Relaxed surfaces of HfNi6Si4 (R-3m)

Miller indices refer to the conventional cell with roughly a = 4.9 Å, c = 18.7 Å. A slab's termination, or an adsorbate's site, needn't be the most stable one. Unless it was free, the lattice is the bulk crystal's, which may come from another functional.

A (0001) slab (2 Hf, 12 Ni and 8 Si atoms), relaxed in PBEsol:
22
Lattice="4.8777 0 0 -2.4388 4.2242 0 0 0 26.3262" pbc="T T F"
Si 0 0 7.487
Ni -1.215 2.115 8.215
Ni 1.215 2.115 8.215
Ni 0 4.219 8.215
Si 2.439 1.408 10.03
Hf 0 0 10.051
Si 0 2.816 10.061
Ni 2.439 0.015 11.914
Ni 1.232 2.105 11.914
Ni 3.645 2.105 11.914
Si 0 0 12.582
Si 0 2.816 13.745
Ni 1.232 0.712 14.412
Ni 3.645 0.712 14.412
Ni 2.439 2.801 14.412
Si 0 0 16.265
Si 2.439 1.408 16.296
Hf 0 2.816 16.275
Ni 1.215 0.701 18.111
Ni 3.663 0.701 18.111
Ni 2.439 2.822 18.111
Si 0 2.816 18.839

A (01-12) slab (6 Hf, 36 Ni and 24 Si atoms), relaxed in PBEsol:
66
Lattice="6.8479 0 0 0 9.7553 0 0 0 26.5514" pbc="T T F"
Hf 6.705 9.742 7.915
Ni 1.812 2.369 8.249
Si 2.506 0.005 8.3
Ni 1.803 7.417 8.265
Si 6.359 2.618 8.54
Si 2.234 4.832 8.581
Si 6.341 7.122 8.566
Ni 4.444 1.216 8.753
Ni 4.191 3.556 8.755
Ni 4.17 6.155 8.768
Ni 4.412 8.49 8.751
Si 5.734 4.86 9.755
Ni 0.756 1.164 10.139
Ni 0.854 3.638 10.227
Ni 0.859 6.045 10.184
Ni 0.717 8.51 10.22
Si 2.763 2.37 10.285
Si 2.745 7.35 10.296
Si 5.534 9.71 10.305
Ni 3.175 9.729 10.572
Ni 3.372 4.848 10.655
Hf 5.146 2.496 11.272
Hf 5.093 7.194 11.324
Ni 6.738 4.859 12.031
Ni 0.095 0.056 12.146
Si 0.58 7.303 12.346
Ni 2.579 1.228 12.536
Si 0.581 2.408 12.453
Ni 2.458 3.687 12.506
Ni 2.569 6.11 12.503
Ni 2.545 8.566 12.584
Si 4.572 9.746 12.569
Si 4.518 4.805 12.696
Si 3.967 2.511 13.856
Ni 5.916 1.206 14.049
Ni 6.026 3.629 14.046
Ni 5.905 6.089 14.016
Si 3.913 7.326 13.983
Ni 5.939 8.506 13.967
Si 1.056 4.909 14.098
Si 1.056 0.013 14.205
Ni 1.542 7.261 14.405
Ni 1.746 2.458 14.52
Hf 3.391 0.122 15.227
Hf 3.338 4.82 15.279
Ni 5.113 2.469 15.897
Ni 5.309 7.343 15.979
Si 2.951 7.361 16.246
Ni 0.783 3.679 16.324
Si 5.722 4.947 16.266
Ni 0.92 8.561 16.331
Si 5.74 9.722 16.255
Ni 0.778 1.272 16.368
Ni 0.881 6.152 16.412
Si 2.751 2.457 16.796
Ni 4.314 1.162 17.783
Ni 4.293 3.76 17.796
Ni 4.041 6.1 17.798
Ni 4.072 8.582 17.801
Si 2.143 0.195 17.986
Si 6.25 2.484 17.97
Si 2.126 4.699 18.011
Ni 6.673 4.948 18.303
Si 5.978 7.311 18.251
Ni 6.681 9.655 18.287
Hf 1.78 7.33 18.636

A (10-11) slab (3 Hf, 18 Ni and 12 Si atoms), relaxed in PBEsol:
33
Lattice="4.8777 0 0 -2.4388 6.3989 0 0 0 26.5536" pbc="T T F"
Ni -1.137 3.124 7.804
Ni 1.137 3.124 7.804
Si 2.439 4.942 7.882
Ni 0 0.737 8.553
Si 2.439 1.439 8.561
Hf 0 5.309 9.133
Si 0 2.817 9.815
Ni 2.439 3.336 9.892
Si 2.439 5.656 10.401
Ni 1.232 1.15 10.763
Ni 3.646 1.15 10.763
Ni -1.223 4.176 11.725
Ni 1.223 4.176 11.725
Si 0 6.055 12.048
Si 0 2.461 12.648
Ni 2.439 1.949 12.703
Hf 0 0 13.277
Si 2.439 3.938 13.906
Ni 0 4.45 13.851
Si 2.439 0.344 14.506
Ni 1.215 2.223 14.829
Ni 3.662 2.223 14.829
Ni -1.207 5.248 15.79
Ni 1.207 5.248 15.79
Si 0 0.743 16.153
Ni 0 3.062 16.662
Si 2.439 3.581 16.739
Hf 2.439 1.09 17.421
Si 0 4.96 17.993
Ni 2.439 5.662 18.001
Si 0 1.457 18.671
Ni 1.302 3.275 18.75
Ni 3.576 3.275 18.75

A (02-21) slab (5 Hf, 30 Ni and 20 Si atoms), relaxed in PBEsol:
55
Lattice="4.8777 0 0 -2.4388 12.5633 0 0 0 24.7879" pbc="T T F"
Si 0 12.231 7.579
Si 2.44 3.29 8.063
Ni 0 3.67 8.139
Ni -1.156 10.335 8.189
Ni 1.156 10.336 8.197
Hf 2.44 5.858 8.328
Ni 0.001 7.947 8.301
Ni 1.228 1.424 8.404
Ni 3.655 1.423 8.392
Si 2.44 8.448 8.355
Si 2.44 12.083 8.805
Si 0.001 5.772 9.247
Si 0.001 9.392 10.1
Ni 1.201 3.932 10.198
Ni 3.679 3.933 10.199
Ni 2.448 9.896 10.224
Ni -0.008 1.452 10.442
Ni -1.227 7.435 10.408
Ni 1.228 7.436 10.408
Hf 0 11.976 10.354
Si 2.439 1.989 10.508
Si 2.439 5.612 11.148
Si 2.438 11.922 11.533
Si 0.003 3.005 12.208
Ni 2.439 3.502 12.298
Ni -1.238 10.08 12.286
Ni 1.22 10.078 12.265
Hf 0 5.571 12.394
Ni 1.238 1.063 12.502
Ni 3.657 1.065 12.523
Ni 2.438 7.641 12.489
Si -0.003 8.138 12.58
Si 0.001 11.785 13.255
Si 2.439 5.531 13.64
Si 2.438 9.154 14.28
Ni 0.008 9.691 14.346
Ni 1.227 3.708 14.38
Ni 3.65 3.707 14.38
Hf 2.439 11.73 14.434
Ni 2.43 1.247 14.564
Ni -1.201 7.211 14.59
Ni 1.199 7.21 14.588
Si -0.001 1.751 14.688
Si -0.001 5.371 15.541
Si -0.002 11.623 15.983
Si 2.438 2.695 16.433
Ni -1.228 9.719 16.384
Ni 1.223 9.72 16.396
Ni -0.001 3.196 16.486
Hf 2.438 5.285 16.46
Ni 1.156 0.808 16.599
Ni 3.722 0.807 16.59
Ni 0 7.473 16.649
Si 2.437 7.853 16.725
Si 2.439 11.476 17.209

A (11-20) slab (5 Hf, 30 Ni and 20 Si atoms), relaxed in PBEsol:
55
Lattice="6.8479 0 0 3.3736 7.7009 0 0 0 27.223" pbc="T T F"
Ni 4.458 0.855 7.713
Ni 5.763 6.846 7.713
Si 5.654 2.574 8.494
Si 4.567 5.127 8.494
Hf 0 0 8.747
Si 2.399 1.139 8.715
Si 7.823 6.562 8.715
Ni 3.459 3.132 8.871
Ni 6.763 4.569 8.871
Ni 7.647 2.536 9.739
Ni 2.575 5.165 9.739
Ni 4.21 1.167 10.116
Ni 6.011 6.534 10.116
Si 2.73 2.86 11.1
Hf 5.111 3.85 11.111
Si 7.492 4.84 11.1
Ni 1.708 0.763 11.178
Si 6.286 1.315 11.171
Si 3.936 6.386 11.171
Ni 8.513 6.938 11.178
Ni 4.281 1.102 12.422
Ni 7.667 2.739 12.366
Ni 2.554 4.962 12.366
Ni 5.941 6.599 12.422
Hf 0 0 13.611
Si 2.3 1.092 13.611
Si 5.676 2.546 13.611
Ni 3.433 3.096 13.611
Ni 6.789 4.605 13.611
Si 4.546 5.155 13.611
Si 7.922 6.609 13.611
Ni 4.281 1.102 14.801
Ni 5.941 6.599 14.801
Ni 7.667 2.739 14.857
Ni 2.554 4.962 14.857
Ni 1.708 0.763 16.045
Ni 8.513 6.938 16.045
Si 6.286 1.315 16.052
Si 2.73 2.86 16.123
Hf 5.111 3.85 16.112
Si 7.492 4.84 16.123
Si 3.936 6.386 16.052
Ni 4.21 1.167 17.107
Ni 6.011 6.534 17.107
Ni 7.647 2.536 17.484
Ni 2.575 5.165 17.484
Ni 3.459 3.132 18.352
Ni 6.763 4.569 18.352
Hf 0 0 18.476
Si 2.399 1.139 18.508
Si 7.823 6.562 18.508
Si 5.654 2.574 18.729
Si 4.567 5.127 18.729
Ni 4.458 0.855 19.51
Ni 5.763 6.846 19.51

A (10-17) slab (5 Hf, 30 Ni and 20 Si atoms), relaxed in PBEsol:
55
Lattice="4.8777 0 0 -2.4388 11.6667 0 0 0 25.4985" pbc="T T F"
Si 0 3.412 7.615
Ni -1.222 7.294 8.082
Ni 1.222 7.294 8.082
Si 0 9.318 8.086
Ni 0 11.515 8.084
Hf 2.439 4.611 8.179
Si 2.439 11.614 8.227
Ni 1.259 1.86 8.725
Ni 3.619 1.86 8.725
Ni 2.439 9.29 8.702
Si 0 5.592 8.83
Si 2.439 7.034 9.907
Ni 0 3.561 10.035
Ni -1.212 10.83 10.143
Ni 1.212 10.83 10.143
Si 2.439 3.257 10.389
Hf 0 8.168 10.474
Si 0 1.346 10.565
Ni 1.199 5.407 10.928
Ni 3.678 5.407 10.928
Ni 2.439 1.024 11.051
Si 2.439 9.226 11.195
Si 0 10.547 12.1
Ni 2.439 7.088 12.237
Ni 1.205 2.741 12.302
Ni 3.673 2.741 12.302
Hf 0 0 12.749
Si 0 6.796 12.664
Si 2.439 4.871 12.835
Ni -1.234 8.926 13.196
Ni 1.234 8.926 13.196
Ni 0 4.578 13.262
Si 2.439 1.12 13.399
Si 0 2.441 14.304
Ni 0 10.643 14.447
Ni -1.239 6.26 14.571
Ni 1.239 6.26 14.571
Si 2.439 10.321 14.933
Hf 2.439 3.499 15.025
Si 0 8.409 15.109
Ni 1.227 0.837 15.355
Ni 3.65 0.837 15.355
Ni 2.439 8.106 15.464
Si 0 4.632 15.591
Si 2.439 6.074 16.669
Ni 0 2.376 16.796
Ni -1.18 9.807 16.773
Ni 1.18 9.807 16.773
Si 0 0.053 17.271
Hf 0 7.056 17.32
Ni 2.439 0.151 17.415
Si 2.439 2.348 17.413
Ni 1.217 4.372 17.417
Ni 3.661 4.372 17.417
Si 2.439 8.254 17.884

A (11-23) slab (5 Hf, 30 Ni and 20 Si atoms), relaxed in PBEsol:
55
Lattice="6.8479 0 0 1.7371 8.2678 0 0 0 26.7794" pbc="T T F"
Si 3.953 7.924 7.929
Ni 4.301 0.492 8.408
Ni 1.763 1.892 8.456
Si 6.355 1.565 8.619
Si 7.547 6.987 8.649
Ni 2.876 5.991 8.653
Hf 6.651 4.304 9.01
Ni 5.324 6.619 9.226
Ni 4.425 2.672 9.324
Si 2.405 3.856 9.605
Ni 2.472 8.133 9.692
Si 2.758 0.92 10.222
Ni 4.337 4.846 10.468
Ni 0.795 2.055 10.709
Ni 1.651 6.134 10.671
Hf 5.119 0.354 11.037
Si 5.603 3.06 11.222
Si 6.282 5.934 11.208
Ni 4.238 7.055 11.441
Ni 3.297 2.89 11.555
Ni 7.642 4.149 11.792
Si 2.299 8.203 12.084
Si 2.779 5.149 12.427
Ni 2.595 0.891 12.725
Ni 6.848 2.218 12.991
Ni 7.72 6.318 12.985
Si 4.561 1.962 13.407
Hf 5.111 4.681 13.39
Si 5.66 7.401 13.372
Ni 2.502 3.045 13.794
Ni 3.374 7.145 13.789
Ni 5.89 0.204 14.055
Si 7.442 4.213 14.353
Si 1.075 1.16 14.695
Ni 2.579 5.214 14.988
Ni 6.925 6.473 15.225
Ni 5.983 2.308 15.339
Si 3.94 3.429 15.571
Si 4.618 6.303 15.557
Hf 3.365 0.741 15.742
Ni 1.722 3.229 16.108
Ni 2.579 7.308 16.07
Ni 5.884 4.517 16.311
Si 5.726 0.175 16.557
Ni 0.902 1.23 17.088
Si 7.817 5.506 17.175
Ni 5.796 6.691 17.455
Ni 4.897 2.743 17.554
Hf 3.571 5.059 17.77
Si 2.674 2.375 18.131
Ni 7.345 3.372 18.127
Si 3.867 7.797 18.16
Ni 1.611 7.471 18.323
Ni 4.183 0.603 18.371
Si 6.268 1.439 18.851

A (11-26) slab (6 Hf, 36 Ni and 24 Si atoms), relaxed in PBEsol:
66
Lattice="8.4075 0 0 -2.8298 7.9603 0 0 0 26.9158" pbc="T T F"
Ni 5.625 5.023 7.943
Si -0.783 4.108 8.393
Si -1.831 6.981 8.433
Si 1.676 6.686 8.46
Ni 4.203 6.806 8.591
Hf -0.327 1.393 8.732
Ni 5.779 2.773 8.681
Si 3.619 4.018 8.775
Ni 2.807 0.37 8.88
Ni 1.441 4.354 8.993
Ni 5.531 0.497 9.528
Ni -0.173 5.954 9.789
Si 1.79 2.197 10.111
Ni 4.109 2.209 10.34
Hf 5.504 4.96 10.424
Ni 2.686 6.172 10.439
Si 6.432 2.294 10.75
Ni -0.153 3.726 10.721
Si 4.512 7.576 10.678
Ni -1.566 7.713 10.739
Si 0.756 7.761 10.914
Ni 2.759 3.974 11.307
Ni -0.089 1.446 11.771
Si -1.013 5.627 12.073
Ni 2.678 1.714 12.275
Ni 1.303 5.637 12.32
Hf 5.46 0.429 12.545
Si 4.575 3.088 12.469
Si 3.688 5.788 12.494
Ni 5.568 7.172 12.715
Ni 6.918 3.224 12.782
Si 0.814 3.29 12.79
Ni -0.138 7.449 13.217
Ni 5.47 4.907 13.698
Si 7.348 1.105 14.126
Ni 1.243 1.172 14.133
Ni -0.237 5.184 14.201
Si 3.587 1.308 14.447
Hf 2.702 3.967 14.371
Si 1.644 6.568 14.422
Ni 5.484 2.682 14.64
Ni 4.029 6.719 14.595
Si -2.063 6.729 14.843
Ni -0.157 2.95 15.145
Ni 5.402 0.422 15.609
Si 4.575 4.595 16.002
Ni -0.093 0.67 16.195
Si 1.73 2.102 16.166
Ni -1.509 4.643 16.177
Si 0.82 4.781 16.237
Ni 2.646 6.184 16.477
Hf -0.172 7.396 16.492
Ni 4.052 2.187 16.576
Si 6.371 2.199 16.805
Ni 5.504 6.402 17.126
Ni 2.63 3.899 17.388
Ni 6.721 0.042 17.923
Ni 5.355 4.026 18.036
Si 4.542 0.378 18.141
Ni 2.383 1.622 18.235
Hf 0.081 3.002 18.184
Ni 1.129 5.55 18.325
Si 0.537 0.288 18.523
Si -1.245 5.375 18.483
Si 3.656 5.67 18.456
Ni -0.293 7.333 18.973

A (10-14) slab (4 Hf, 24 Ni and 16 Si atoms), relaxed in PBEsol:
44
Lattice="4.8777 0 0 0 8.4075 0 0 0 27.2751" pbc="T T F"
Ni 0 1.115 7.841
Si 0 3.693 7.771
Si 0 7.257 7.905
Ni 1.261 5.474 8.627
Ni 3.617 5.474 8.627
Hf 2.439 0.052 8.742
Ni 1.238 2.63 9.339
Ni 3.64 2.63 9.339
Si 0 0.811 10.018
Si 0 4.608 10.327
Ni 0 6.91 10.277
Si 2.439 6.475 10.554
Ni 2.439 4.139 10.764
Si 2.439 1.769 11.11
Ni 1.208 8.33 11.784
Ni 3.67 8.33 11.784
Hf 0 2.745 12.066
Ni 1.207 5.561 12.35
Ni 3.671 5.561 12.35
Si 2.439 3.714 13.094
Ni 2.439 1.371 13.375
Si 2.439 7.458 13.508
Si 0 0.868 13.767
Ni 0 6.955 13.9
Si 0 4.612 14.181
Ni 1.232 2.764 14.925
Ni 3.646 2.764 14.925
Hf 2.439 5.58 15.209
Ni 1.231 8.403 15.491
Ni 3.647 8.403 15.491
Si 0 6.557 16.165
Ni 0 4.187 16.511
Si 0 1.851 16.721
Si 2.439 3.717 16.948
Ni 2.439 1.415 16.998
Si 2.439 7.515 17.257
Ni 1.201 5.695 17.936
Ni 3.677 5.695 17.936
Hf 0 8.273 18.533
Ni 1.178 2.851 18.648
Ni 3.7 2.851 18.648
Si 2.439 1.069 19.37
Ni 2.439 7.21 19.435
Si 2.439 4.632 19.504

A (01-15) slab (4 Hf, 24 Ni and 16 Si atoms), relaxed in PBEsol:
44
Lattice="4.8777 0 0 2.4388 9.409 0 0 0 27.2114" pbc="T T F"
Si 2.439 1.218 7.731
Ni 4.878 2.138 8.111
Si 4.878 4.332 8.604
Hf 2.439 3.286 9.314
Ni 1.199 0.356 9.408
Ni 3.679 0.356 9.408
Ni 3.653 5.93 9.717
Ni 6.102 5.93 9.717
Si 2.439 7.811 9.665
Si 4.878 2.11 10.347
Ni 4.878 7.987 10.702
Ni 4.878 4.384 10.99
Si 2.439 0.918 11.213
Si 2.439 4.737 11.399
Hf 2.439 9.158 12.079
Ni 1.244 2.687 12.195
Ni 3.634 2.687 12.195
Ni 3.686 6.467 12.269
Ni 6.069 6.467 12.269
Si 4.878 8.243 13.087
Si 4.878 4.396 13.253
Ni 2.439 1.073 13.521
Ni 2.439 4.882 13.69
Si 4.878 1.559 13.958
Si 2.439 7.121 14.124
Ni 3.63 8.897 14.942
Ni 6.125 8.897 14.942
Ni 1.244 3.268 15.016
Ni 3.634 3.268 15.016
Hf 4.878 6.206 15.132
Si 2.439 1.219 15.813
Si 2.439 5.037 15.999
Ni 4.878 1.571 16.222
Ni 2.439 7.377 16.509
Si 4.878 3.846 16.864
Ni 1.225 0.025 17.494
Ni 3.653 0.025 17.494
Si 4.878 7.554 17.546
Ni 3.679 5.599 17.803
Ni 6.076 5.599 17.803
Hf 2.439 2.67 17.897
Si 4.878 1.623 18.607
Ni 4.878 3.818 19.1
Si 2.439 4.737 19.48

A (20-25) slab (6 Hf, 36 Ni and 24 Si atoms), relaxed in PBEsol:
66
Lattice="4.8777 0 0 -2.4388 14.3324 0 0 0 26.6233" pbc="T T F"
Si 0 5.495 7.558
Ni 0 7.67 8.01
Ni 1.304 3.768 8.061
Ni 3.574 3.768 8.061
Si 0 10.036 8.424
Hf 2.439 6.406 8.685
Si 0 2.238 9.14
Si 0 13.474 9.296
Ni 2.439 1.51 9.357
Ni -1.263 11.553 9.65
Ni 1.263 11.553 9.65
Ni -1.24 8.741 9.83
Ni 1.24 8.741 9.83
Ni 0 4.408 10.018
Si 0 6.804 10.031
Si 2.439 3.988 10.054
Hf 2.439 14.237 10.323
Si 0 10.405 11.174
Ni 1.208 2.514 11.345
Ni 3.669 2.514 11.345
Si 2.439 7.562 11.431
Ni 2.439 9.87 11.529
Ni 0 12.637 11.532
Si 2.439 0.601 11.566
Ni 1.216 5.672 11.595
Ni 3.662 5.672 11.595
Si 2.439 12.125 11.795
Hf 0 8.26 12.544
Si 0 1.321 12.926
Si 2.439 4.261 12.904
Ni 0 3.744 13.054
Ni -1.205 13.714 13.258
Ni 1.205 13.714 13.258
Ni -1.205 10.898 13.366
Ni 1.205 10.898 13.366
Ni 2.439 6.535 13.57
Si 0 6.018 13.719
Si 2.439 8.958 13.697
Hf 2.439 2.019 14.079
Si 2.439 12.486 14.829
Ni 1.223 4.607 15.028
Ni 3.655 4.607 15.028
Ni 0 0.409 15.094
Si 0 9.677 15.057
Ni 0 11.974 15.091
Si 0 2.717 15.192
Ni -1.231 7.765 15.279
Ni 1.231 7.765 15.279
Si 0 14.207 15.449
Hf 2.439 10.374 16.301
Si 2.439 3.475 16.592
Ni 2.439 5.87 16.605
Si 0 6.29 16.569
Ni 1.199 1.537 16.794
Ni 3.679 1.537 16.794
Ni -1.263 13.058 16.973
Ni 1.263 13.058 16.973
Ni 0 8.768 17.266
Si 0 11.137 17.328
Si 2.439 8.041 17.483
Hf 0 3.873 17.938
Si 2.439 0.243 18.199
Ni 2.439 2.608 18.613
Ni 1.135 6.511 18.562
Ni 3.743 6.511 18.562
Si 2.439 4.783 19.065
